Relaxed crystal structures

PdO (P42/mmc), relaxed in r2SCAN+rVV10:
{"group": "P4_2/mmc", "cell": {"a": 3.036, "c": 5.364}, "sites": [["Pd", "2c", 0, 0.5, 0], ["O", "2e", 0, 0, 0.25]]}

Pd2SeI2 (I-4m2), relaxed in r2SCAN+rVV10:
{"group": "I-4m2", "cell": {"a": 3.806, "c": 19.452}, "sites": [["Se", "2a", 0, 0, 0], ["Pd", "4f", 0, 0.5, 0.0786], ["I", "4e", 0, 0, 0.1721]]}

Pd2PtSe2Br2 (Immm), relaxed in r2SCAN+rVV10:
{"group": "Immm", "cell": {"a": 3.68, "b": 3.571, "c": 25.117}, "sites": [["Pt", "2a", 0, 0, 0], ["Se", "4j", 0.5, 0, 0.0635], ["Pd", "4i", 0, 0, 0.3732], ["Br", "4j", 0.5, 0, 0.1958]]}

PdPtSeBr2 (Imm2), relaxed in r2SCAN+rVV10:
{"group": "Imm2", "cell": {"a": 3.611, "b": 3.602, "c": 18.704}, "sites": [["Se", "2a", 0, 0, 0], ["Pd", "2b", 0, 0.5, 0.0842], ["Pt", "2b", 0.5, 0, 0.9173], ["Br", "2a", 0, 0, 0.177], ["Br", "2a", 0, 0, 0.8252]]}

PdPtSeBr2 (Cm), relaxed in r2SCAN+rVV10:
{"group": "Cm", "cell": {"a": 18.741, "b": 3.605, "c": 3.613, "beta": 97.68}, "sites": [["Se", "2a", 0, 0, 0], ["Pd", "2a", 0.0839, 0.5, 0.1178], ["Pt", "2a", 0.9167, 0, 0.4411], ["Br", "2a", 0.1746, 0, 0.3014], ["Br", "2a", 0.8241, 0, 0.8789]]}

PdPtSBr2 (Cm), relaxed in r2SCAN+rVV10:
{"group": "Cm", "cell": {"a": 18.759, "b": 3.51, "c": 3.511, "beta": 98.93}, "sites": [["S", "2a", 0, 0, 0], ["Pd", "2a", 0.0795, 0.5, 0.0972], ["Pt", "2a", 0.9222, 0, 0.4351], ["Br", "2a", 0.1739, 0, 0.2458], ["Br", "2a", 0.8271, 0, 0.8571]]}
